Relaxed structures from a DFT study of As on C's site next to Mg on C's site in C (Fd-3m)

They can include metastable forms and reference structures, such as a clean host or a free molecule. Learned potentials proposed many of the starting structures, and made any amorphous part.

A periodic cell (AsC254Mg, charge +1), relaxed in r2SCAN:
256
Lattice="-7.1201 7.1201 7.1201 7.1201 -7.1201 7.1201 7.1201 7.1201 -7.1201" pbc="T T T"
C 7.872 6.171 -4.391
C 6.178 8.015 -4.364
C 4.429 9.791 -4.43
C 5.328 5.332 -3.552
C 8.88 5.345 -3.565
C 7.065 7.104 -3.5
C 5.297 8.902 -3.511
C 9.787 2.674 -2.674
C 4.449 4.448 -2.668
C 8.004 4.446 -2.666
C 6.202 6.223 -2.632
C 4.425 8.01 -2.642
C 7.126 1.78 -1.781
C 1.813 3.593 -1.812
C 5.352 3.563 -1.783
C 8.898 3.56 -1.78
C 3.565 5.35 -1.78
C 7.116 5.338 -1.768
C 1.778 7.12 -1.779
C 5.324 7.121 -1.757
C 3.547 8.896 -1.767
C 0.97 2.731 -0.951
C 9.787 0.89 -0.89
C 4.475 2.679 -0.899
C 8.013 2.671 -0.891
C 11.562 2.672 -0.892
C 2.69 4.471 -0.891
C 6.237 4.451 -0.885
C 0.89 6.233 -0.89
C 4.448 6.236 -0.878
C 2.663 8.009 -0.882
C 6.227 8.011 -0.879
C 4.448 9.785 -0.883
C 2.677 11.532 -0.918
C 2.043 1.839 -0.059
C 1.796 12.4 -0.055
C 7.125 0.003 0.002
C 5.355 1.785 -0.005
C 8.9 1.78 0
C 12.415 1.768 0.012
C 0.011 3.605 0.012
C 3.609 3.602 -0.001
C 7.126 3.561 0
C 1.787 5.35 0
C 5.353 5.353 0.004
C -0.001 7.12 0
C 3.557 7.122 0.007
C 1.777 8.895 0.002
C 3.562 10.668 -0.004
Mg 0.263 1.517 0.263
C 6.234 -0.889 0.89
C 9.784 -0.892 0.894
C 4.472 0.892 0.888
C 8.011 0.891 0.89
C 11.553 0.878 0.902
C 2.756 2.722 0.885
C 6.241 2.673 0.889
C 9.787 2.67 0.89
C 0.901 4.467 0.902
C 4.477 4.475 0.89
C 8.013 4.45 0.889
C -0.89 6.233 0.89
C 2.672 6.236 0.894
C 6.238 6.237 0.891
C 0.889 8.009 0.89
C 4.449 8.012 0.894
C 2.669 9.786 0.89
C 0.887 11.548 0.888
C -0.951 2.731 0.971
As 1.54 0.24 1.54
C 7.12 -1.779 1.78
C 5.346 0.003 1.777
C 8.898 0 1.78
C 12.45 -0.007 1.787
C 3.62 1.835 1.796
C 7.125 1.778 1.777
C 10.67 1.78 1.788
C -1.813 3.592 1.814
C 1.787 3.57 1.787
C 5.363 3.576 1.78
C 8.9 3.559 1.778
C 0 5.35 1.788
C 3.566 5.347 1.78
C 7.127 5.343 1.778
C -1.779 7.12 1.778
C 1.78 7.122 1.78
C 5.341 7.122 1.78
C 0.002 8.895 1.777
C 3.558 8.9 1.78
C 1.777 10.673 1.777
C -0.055 12.4 1.796
C -0.059 1.839 2.044
C 6.226 -2.666 2.667
C 4.438 -0.877 2.657
C 8.009 -0.887 2.667
C 11.562 -0.896 2.676
C 6.234 0.89 2.67
C 9.784 0.886 2.673
C 2.729 1.028 2.729
C 4.487 2.698 2.677
C 8.011 2.662 2.663
C 9.788 4.45 2.668
C -0.892 4.471 2.691
C 2.676 4.458 2.676
C 6.242 4.452 2.664
C 0.893 6.236 2.673
C 4.45 6.232 2.668
C -0.883 8.009 2.663
C 2.667 8.011 2.667
C 0.889 9.786 2.67
C -0.919 11.532 2.677
C 2.657 11.581 2.657
C 0.885 2.722 2.756
C 7.124 3.547 3.547
C -1.767 8.896 3.547
C 3.555 -3.553 3.555
C 7.121 -3.556 3.555
C 5.332 -1.775 3.555
C 8.9 -1.773 3.553
C 3.555 0.02 3.555
C 7.12 0 3.559
C 10.673 0 3.566
C 1.796 1.835 3.62
C 5.352 1.784 3.563
C 8.897 1.773 3.557
C -0.002 3.602 3.609
C 3.568 3.571 3.568
C 10.67 3.56 3.565
C -1.78 5.35 3.565
C 1.78 5.347 3.566
C 5.34 5.335 3.55
C 8.9 5.334 3.553
C 0.007 7.122 3.557
C 3.553 7.12 3.553
C 7.12 7.112 3.55
C 1.78 8.9 3.559
C 5.336 8.899 3.555
C -0.004 10.668 3.563
C 4.445 -2.666 4.446
C 8.014 -2.656 4.436
C 2.657 -0.877 4.439
C 6.226 -0.887 4.446
C 8.008 0.886 4.45
C 6.235 2.663 4.449
C 9.784 2.658 4.448
C -2.669 4.448 4.449
C 8.01 4.423 4.426
C -0.879 6.236 4.448
C 6.229 6.21 4.43
C -2.643 8.01 4.426
C 0.893 8.012 4.45
C 4.436 8.006 4.436
C -4.43 9.791 4.43
C -0.884 9.785 4.449
C 9.788 -0.888 4.451
C 0.887 0.892 4.473
C 4.454 0.896 4.454
C -0.9 2.679 4.475
C 2.677 2.698 4.488
C 0.889 4.475 4.478
C 4.451 4.451 4.452
C 2.667 6.232 4.451
C 5.341 -3.562 5.342
C 3.555 -1.775 5.333
C 7.121 -1.775 5.336
C 1.777 0.003 5.347
C 5.339 0.001 5.34
C 7.12 1.774 5.34
C 5.337 3.548 5.337
C 8.899 3.537 5.324
C -3.552 5.332 5.329
C 3.55 5.335 5.34
C 7.118 5.291 5.298
C -1.757 7.121 5.324
C 1.78 7.122 5.341
C 5.307 7.087 5.308
C -3.511 8.902 5.298
C 3.555 8.899 5.336
C -0.005 1.785 5.356
C 3.562 1.784 5.352
C -1.783 3.563 5.353
C 1.779 3.576 5.363
C 0.004 5.353 5.353
C 2.667 -2.666 6.226
C 6.228 -2.662 6.228
C 0.889 -0.889 6.235
C 4.446 -0.887 6.226
C 2.669 0.89 6.235
C 6.229 0.887 6.23
C 0.889 2.673 6.241
C 4.448 2.663 6.235
C 8.009 2.659 6.227
C 6.22 4.425 6.221
C -0.885 4.451 6.237
C 2.663 4.452 6.242
C 8.005 6.144 6.178
C -2.633 6.223 6.202
C 0.891 6.237 6.238
C 4.429 6.21 6.229
C 6.169 7.93 6.169
C -4.364 8.015 6.178
C -0.879 8.011 6.227
C 3.555 -3.556 7.121
C 1.78 -1.779 7.12
C 5.336 -1.775 7.121
C 0.002 0.003 7.125
C 3.558 0 7.12
C -1.781 1.78 7.126
C 1.777 1.778 7.125
C 5.339 1.774 7.12
C 3.547 3.547 7.125
C 7.115 3.545 7.115
C 0 3.561 7.126
C -1.769 5.338 7.116
C 1.777 5.343 7.127
C 5.297 5.291 7.119
C 7.061 6.856 7.061
C -3.5 7.104 7.065
C 3.55 7.112 7.121
C -4.391 6.171 7.872
C 4.436 -2.656 8.014
C 2.667 -0.887 8.009
C 0.889 0.891 8.012
C 4.449 0.886 8.009
C -0.891 2.671 8.013
C 2.663 2.662 8.011
C 6.227 2.659 8.009
C -2.666 4.446 8.004
C 4.425 4.423 8.01
C 0.888 4.45 8.014
C 6.178 6.144 8.005
C 3.553 -1.773 8.9
C 1.78 0 8.898
C -0.001 1.78 8.9
C 3.557 1.773 8.898
C 5.324 3.537 8.9
C -1.781 3.56 8.899
C 1.778 3.559 8.9
C -3.565 5.345 8.88
C 3.553 5.334 8.9
C 0.893 -0.892 9.784
C 4.45 -0.888 9.788
C -0.89 0.89 9.787
C 2.672 0.886 9.784
C -2.674 2.674 9.787
C 0.89 2.67 9.787
C 4.448 2.658 9.784
C 2.668 4.45 9.788
C 3.566 0 10.673
C 1.787 1.78 10.67
C 3.565 3.56 10.67
C 2.676 -0.896 11.562
C 0.901 0.878 11.553
C -0.892 2.672 11.562
C 0.011 1.768 12.416
C 1.787 -0.007 12.451

A periodic cell (AsC254Mg, charge +1), relaxed in HSE06:
256
Lattice="-7.0907 7.0907 7.0907 7.0907 -7.0907 7.0907 7.0907 7.0907 -7.0907" pbc="T T T"
C 6.202 6.2 -6.2
C 7.094 5.314 -5.315
C 5.317 7.091 -5.316
C 4.433 6.206 -4.432
C 3.55 3.548 -3.549
C 7.086 3.545 -3.545
C 5.319 5.318 -3.549
C 3.551 7.099 -3.547
C 2.667 2.667 -2.659
C 4.433 4.429 -2.666
C 7.965 4.434 -2.655
C 2.671 6.218 -2.663
C 6.203 6.204 -2.665
C 4.434 7.979 -2.663
C 2.659 9.75 -2.659
C 9.689 2.674 -2.604
C 3.547 1.773 -1.773
C 7.079 1.772 -1.77
C 5.316 3.539 -1.78
C 1.792 3.566 -1.771
C 3.55 5.316 -1.785
C 7.085 5.317 -1.779
C 5.318 7.088 -1.783
C 3.545 8.863 -1.777
C 1.776 10.633 -1.769
C 10.549 1.77 -1.72
C 8.825 3.553 -1.744
C 2.663 0.888 -0.882
C 6.198 0.887 -0.886
C 0.918 2.694 -0.853
C 4.431 2.657 -0.888
C 7.953 2.658 -0.87
C 2.668 4.437 -0.887
C 6.199 4.419 -0.899
C 0.888 6.217 -0.883
C 4.432 6.188 -0.909
C 2.656 7.974 -0.898
C 0.886 9.749 -0.886
C 9.7 0.885 -0.844
C 0.001 -0.002 0.008
C 3.547 -0.004 0.004
C 7.083 0.005 0.001
C 10.615 -0.001 0.02
C 1.786 1.777 0.014
C 5.313 1.771 0
C 8.835 1.773 0.024
C 3.547 3.544 -0.001
C 7.078 3.539 0.002
C 0 3.566 0.02
C 1.77 5.317 -0.002
C 5.317 5.294 -0.027
C 3.537 7.062 -0.038
C 1.768 8.857 -0.003
C 0.003 10.633 0.004
C 6.205 6.162 0.838
C 4.416 7.922 0.826
C 6.207 -0.875 0.884
C 9.743 -0.886 0.896
C 0.89 0.888 0.891
C 4.43 0.886 0.888
C 7.963 0.891 0.899
C 11.514 0.887 0.896
C -0.888 2.667 0.896
C 2.665 2.659 0.893
C 6.196 2.657 0.889
C 9.743 2.659 0.893
C 0.885 4.437 0.896
C 4.43 4.425 0.88
C 7.976 4.422 0.881
C -0.891 6.218 0.899
C 2.65 6.194 0.878
C 0.874 7.974 0.884
C 2.664 9.73 0.892
C -0.887 9.75 0.888
C 0.893 11.517 0.892
C 5.32 7.038 1.687
C 3.486 8.725 1.714
C 3.558 -1.784 1.786
C 10.637 -1.772 1.775
C 7.118 -1.735 1.765
C 1.776 -0.004 1.776
C 5.317 0.004 1.773
C 8.865 0.012 1.779
C -0.001 1.773 1.775
C 3.547 1.772 1.775
C 7.082 1.774 1.779
C 10.633 1.777 1.778
C -1.777 3.548 1.778
C 1.771 3.544 1.775
C 5.313 3.54 1.77
C 8.862 3.543 1.775
C -0.013 5.316 1.779
C 3.538 5.31 1.766
C 7.091 5.298 1.753
C -1.775 7.099 1.779
C 1.734 7.062 1.765
C -0.005 8.863 1.773
C -1.773 10.634 1.775
C 1.784 10.623 1.786
C 6.258 -2.599 2.644
C 2.598 7.922 2.644
C 2.664 -2.664 2.679
C 9.756 -2.653 2.659
C 0.886 -0.887 2.66
C 4.434 -0.88 2.662
C 7.992 -0.864 2.66
C -0.887 0.886 2.659
C 2.659 0.886 2.659
C 6.201 0.891 2.662
C 9.752 0.893 2.661
C -2.66 2.659 2.661
C 0.884 2.657 2.659
C 4.431 2.657 2.659
C 7.975 2.659 2.661
C -0.894 4.429 2.661
C 2.652 4.425 2.659
C 6.203 4.422 2.652
C -2.66 6.206 2.661
C 0.863 6.188 2.66
C 4.423 6.196 2.651
C -0.892 7.979 2.662
C -2.658 9.75 2.659
C 0.879 9.747 2.662
C -0.887 11.521 2.659
C 7.143 -3.459 3.548
C 5.32 -1.751 3.548
C 8.887 -1.745 3.545
C 0 -0.001 3.543
C 3.545 0.004 3.546
C 7.093 0.011 3.546
C -1.773 1.772 3.544
C 1.772 1.771 3.542
C 5.318 1.774 3.546
C 8.863 1.776 3.547
C -3.544 3.543 3.546
C -0.009 3.539 3.544
C 3.542 3.54 3.542
C 7.09 3.543 3.545
C -1.777 5.318 3.547
C 1.744 5.294 3.545
C 5.305 5.302 3.534
C 3.458 7.038 3.548
C -3.544 7.091 3.545
C -0.011 7.088 3.546
C -1.775 8.863 3.546
C 1.751 8.861 3.548
C 1.768 -1.769 3.552
C 3.486 -3.487 3.684
C 8.018 -2.61 4.434
C 2.656 -0.875 4.435
C 6.208 -0.871 4.436
C 0.886 0.887 4.426
C 4.434 0.891 4.43
C 7.977 0.892 4.431
C -0.889 2.656 4.427
C 2.661 2.657 4.425
C 6.204 2.659 4.432
C -2.66 4.43 4.432
C 0.872 4.419 4.428
C 4.423 4.422 4.431
C 7.98 4.427 4.43
C -4.428 6.2 4.43
C -0.893 6.204 4.431
C 2.61 6.162 4.434
C 6.192 6.161 4.42
C -2.66 7.977 4.432
C 0.871 7.973 4.436
C -0.892 9.747 4.43
C 6.26 -4.172 4.488
C 4.416 -2.599 4.487
C 4.171 7.921 4.488
C 3.537 -1.735 5.347
C 7.099 -1.749 5.327
C 1.773 0.005 5.312
C 5.318 0.011 5.321
C 8.864 0.006 5.313
C 0.002 1.772 5.308
C 3.551 1.774 5.31
C 7.09 1.776 5.319
C -1.773 3.545 5.314
C 1.774 3.539 5.306
C 5.317 3.543 5.318
C -3.544 5.314 5.322
C -0.007 5.317 5.313
C 3.524 5.298 5.319
C 7.092 5.311 5.32
C -5.311 7.089 5.32
C -1.777 7.09 5.319
C 1.748 7.082 5.327
C 7.149 -5.237 5.378
C 5.32 -3.459 5.371
C 5.236 7.031 5.378
C 6.192 -6.193 6.248
C 4.423 -4.424 6.213
C 2.65 -2.65 6.215
C 6.205 -2.61 6.246
C 0.888 -0.889 6.192
C 4.432 -0.864 6.221
C -0.883 0.882 6.19
C 2.671 0.891 6.191
C 6.203 0.892 6.205
C -2.657 2.656 6.198
C 0.902 2.658 6.182
C 4.433 2.659 6.203
C -4.427 4.426 6.212
C -0.884 4.434 6.193
C 2.652 4.422 6.204
C 6.202 4.427 6.209
C -2.659 6.204 6.205
C 0.873 6.202 6.207
C 4.396 6.171 6.237
C 5.305 -5.306 7.107
C 3.538 -3.539 7.099
C 1.77 -1.771 7.092
C 5.317 -1.745 7.115
C 0.008 -0.009 7.067
C 3.55 0.012 7.093
C 7.085 0.006 7.092
C -1.771 1.77 7.07
C 1.796 1.773 7.063
C 5.319 1.776 7.091
C -3.533 3.532 7.103
C 3.546 3.543 7.09
C 0.028 3.553 7.053
C -5.315 5.314 7.095
C -1.767 5.321 7.087
C 1.773 5.32 7.089
C 5.313 5.304 7.105
C 0.927 0.885 7.929
C -0.832 2.674 7.917
C 4.43 -2.653 7.984
C 2.668 -0.886 7.972
C 4.433 0.893 7.98
C 2.665 2.659 7.971
C -2.64 4.426 7.983
C 0.896 4.44 7.969
C 4.43 4.425 7.984
C -4.427 6.197 7.983
C 1.792 -0.001 8.843
C 0.052 1.77 8.777
C -1.635 3.604 8.805
C 3.547 -1.772 8.865
C 3.55 1.777 8.861
C 1.78 3.552 8.857
C -0.831 0.83 9.49
C 2.665 -2.666 9.749
C 0.918 -0.919 9.715
C 2.667 0.887 9.742
C 0.894 2.667 9.742
As -2.415 2.415 9.994
C 1.786 -1.786 10.632
C 0.059 -0.059 10.555
C 1.788 1.785 10.624
Mg -1.144 1.143 11.266
C 0.929 0.898 11.511
C 0.884 -0.885 13.294

A periodic cell (AsC254Mg, net moment 1 μB), relaxed in r2SCAN:
256
Lattice="-7.1201 7.1201 7.1201 7.1201 -7.1201 7.1201 7.1201 7.1201 -7.1201" pbc="T T T"
C 8.006 6.225 -4.448
C 6.225 8.002 -4.446
C 3.562 3.563 -3.564
C 7.119 3.561 -3.561
C 5.348 5.34 -3.569
C 8.893 5.338 -3.563
C 7.119 7.112 -3.554
C 5.333 8.89 -3.554
C 6.231 2.669 -2.671
C 9.783 2.675 -2.672
C 8.006 4.449 -2.67
C 4.467 4.456 -2.688
C 6.233 6.228 -2.67
C 4.449 8.01 -2.669
C 3.555 1.784 -1.776
C 7.121 1.786 -1.775
C 5.343 3.563 -1.783
C 8.894 3.561 -1.78
C 7.12 5.338 -1.778
C 3.598 5.366 -1.819
C 5.35 7.125 -1.78
C 3.562 8.912 -1.783
C 2.668 0.888 -0.888
C 6.231 0.889 -0.891
C 9.783 0.888 -0.885
C 4.452 2.672 -0.888
C 8.006 2.673 -0.888
C 11.546 2.661 -0.899
C 9.78 4.449 -0.893
C 2.728 4.537 -0.948
C 6.232 4.451 -0.889
C 4.471 6.249 -0.893
C 8.009 6.223 -0.882
C 2.679 8.034 -0.899
C 0.889 13.348 -0.889
C 1.902 5.597 -0.122
C 3.562 -0.003 0.003
C 7.119 -0.001 0.001
C 1.766 1.747 0.013
C 12.41 1.734 0.002
C 5.343 1.777 0.003
C 8.894 1.78 0.001
C 3.592 3.573 0.013
C 7.119 3.561 0.001
C 10.666 3.556 -0.005
C 5.349 5.347 0
C 8.895 5.337 0.003
C 3.605 7.17 0.002
C 1.784 8.914 -0.005
C 0.003 10.685 0.003
Mg 1.451 3.889 0.329
C 2.669 -0.892 0.891
C 0.879 0.876 0.9
C 4.467 0.872 0.896
C 8.006 0.89 0.889
C 11.54 0.863 0.889
C 6.232 2.671 0.891
C 9.78 2.667 0.889
C 4.463 4.46 0.9
C 8.008 4.45 0.89
C 6.235 6.232 0.893
C 2.722 6.305 0.876
C 0.892 8.029 0.887
C 4.477 8.039 0.889
C -0.89 9.795 0.89
C 2.672 9.8 0.889
C 0.89 11.572 0.89
C -0.893 13.345 0.893
C 2.728 2.612 0.977
As 0.179 5.16 1.6
C 1.779 -0.009 1.787
C 5.348 -0.009 1.779
C 8.893 -0.003 1.778
C 12.454 -0.008 1.78
C 3.598 1.742 1.805
C -0.007 1.771 1.787
C 7.12 1.782 1.778
C 10.658 1.764 1.779
C 5.349 3.561 1.787
C 8.895 3.563 1.777
C 3.569 5.347 1.787
C 7.121 5.34 1.779
C 5.347 7.126 1.78
C 1.829 7.174 1.793
C 0.001 8.907 1.778
C 3.576 8.922 1.779
C -1.78 10.681 1.781
C 1.777 10.685 1.777
C 0 12.458 1.779
C 1.902 3.438 2.037
C 9.789 -2.669 2.668
C 4.45 -0.893 2.668
C 8.006 -0.888 2.665
C 11.57 -0.892 2.667
C 2.672 0.869 2.689
C 6.233 0.89 2.668
C 9.779 0.889 2.663
C 0.903 2.618 2.745
C 11.536 2.644 2.673
C 4.471 2.667 2.689
C 8.009 2.679 2.663
C 2.722 4.436 2.745
C 6.235 4.453 2.672
C 9.785 4.45 2.67
C 4.457 6.235 2.674
C 8.009 6.227 2.666
C -0.883 8.007 2.662
C 2.696 8.044 2.673
C -2.67 9.789 2.669
C 0.889 9.795 2.67
C -0.887 11.57 2.666
C 2.661 11.571 2.663
C -0.974 4.328 2.753
C 1.012 6.313 2.753
C 10.68 0.005 3.55
C 8.895 1.794 3.546
C 5.334 8.9 3.55
C 3.545 10.685 3.546
C 5.333 -1.78 3.552
C 8.899 -1.773 3.551
C 3.559 -0.01 3.565
C 7.119 0.006 3.552
C 1.777 1.734 3.61
C 5.35 1.78 3.565
C -0.013 3.511 3.613
C 3.605 3.563 3.61
C 7.122 3.567 3.557
C 10.668 3.557 3.563
C -1.793 5.321 3.572
C 5.347 5.34 3.566
C 1.829 5.353 3.613
C -3.558 7.118 3.558
C 0.018 7.132 3.572
C 3.57 7.127 3.567
C 7.12 7.111 3.551
C -1.778 8.897 3.558
C 1.782 8.912 3.563
C 9.788 -4.448 4.448
C 4.42 -2.671 4.423
C 7.999 -2.66 4.436
C 2.659 -0.897 4.449
C 6.225 -0.885 4.442
C 9.793 -0.871 4.428
C 4.449 0.891 4.45
C 8.011 0.919 4.423
C 6.236 2.681 4.449
C 9.785 2.677 4.448
C 8.011 4.454 4.45
C -4.45 6.229 4.449
C -0.883 6.222 4.447
C 6.231 6.227 4.45
C -2.67 8.009 4.449
C 0.891 0.863 4.479
C -0.894 2.644 4.484
C 2.679 2.661 4.474
C -2.684 4.448 4.463
C 0.892 4.448 4.469
C 4.477 4.449 4.479
C 2.696 6.233 4.484
C 0.892 8.023 4.463
C 4.45 8.011 4.451
C 5.289 -3.557 5.294
C 8.886 -3.547 5.307
C 3.538 -1.781 5.324
C 7.113 -1.773 5.331
C 5.333 0.007 5.33
C 8.897 0.05 5.294
C 7.121 1.802 5.324
C 8.899 3.566 5.34
C -3.566 5.339 5.345
C 0.001 5.338 5.347
C 7.121 5.34 5.342
C -1.778 7.118 5.337
C 5.334 7.11 5.34
C 3.548 8.897 5.337
C 1.775 -0.014 5.354
C 0 1.764 5.362
C 3.562 1.777 5.352
C -1.783 3.557 5.352
C 1.784 3.556 5.354
C 5.354 3.565 5.354
C 3.576 5.339 5.362
C 1.782 7.123 5.352
C 7.923 -4.508 6.172
C 6.155 -2.684 6.178
C 4.416 -0.887 6.203
C 8.023 -0.815 6.178
C -0.884 0.889 6.241
C 2.665 0.888 6.237
C 6.226 0.924 6.203
C -2.669 2.677 6.235
C 0.891 2.667 6.24
C 4.451 2.675 6.237
C 8.011 2.68 6.227
C 2.672 4.449 6.24
C -4.453 4.453 6.232
C -0.89 4.45 6.235
C 6.237 4.451 6.238
C -2.67 6.229 6.229
C 0.889 6.23 6.235
C 4.451 6.223 6.241
C 6.21 7.989 6.227
C 6.863 -3.682 6.998
C 5.286 -1.767 7.07
C 0.002 -0.003 7.127
C 3.548 0.003 7.117
C 7.107 0.053 7.07
C -1.766 1.794 7.125
C 1.779 1.78 7.126
C 5.337 1.792 7.117
C -3.561 3.566 7.121
C 0.003 3.563 7.125
C 3.559 3.561 7.126
C -5.342 5.34 7.121
C -1.78 5.341 7.121
C 1.777 5.337 7.125
C 5.342 5.338 7.127
C 3.545 7.106 7.125
C 7.112 7.111 7.12
C 6.146 -0.807 7.888
C 6.155 -4.502 7.996
C 4.43 -2.673 8.007
C 2.665 -0.89 8.01
C 0.89 0.89 8.013
C 4.437 0.903 8.008
C -0.883 2.679 8.011
C 2.667 2.673 8.013
C 4.45 4.449 8.013
C -2.671 4.454 8.009
C 0.89 4.45 8.012
C -0.887 6.227 8.01
C 2.661 6.223 8.011
C 5.286 -3.609 8.913
C 3.553 -1.782 8.898
C 1.779 -0.001 8.901
C 5.327 0.012 8.881
C 0.001 1.782 8.9
C 3.554 1.786 8.899
C -1.778 3.567 8.898
C 1.778 3.561 8.9
C -3.562 5.34 8.898
C 0 5.34 8.898
C 3.558 5.338 8.9
C 4.453 -0.898 9.782
C -0.889 0.89 9.787
C 2.67 0.889 9.789
C -2.669 2.681 9.783
C 0.889 2.671 9.788
C -0.893 4.453 9.785
C 1.779 -1.779 10.679
C 1.777 1.777 10.677
C -0.008 3.561 10.671
C -0.91 2.667 11.548
C 0.884 0.872 11.552
C -0.026 1.742 12.422
C 1.777 -0.003 12.457
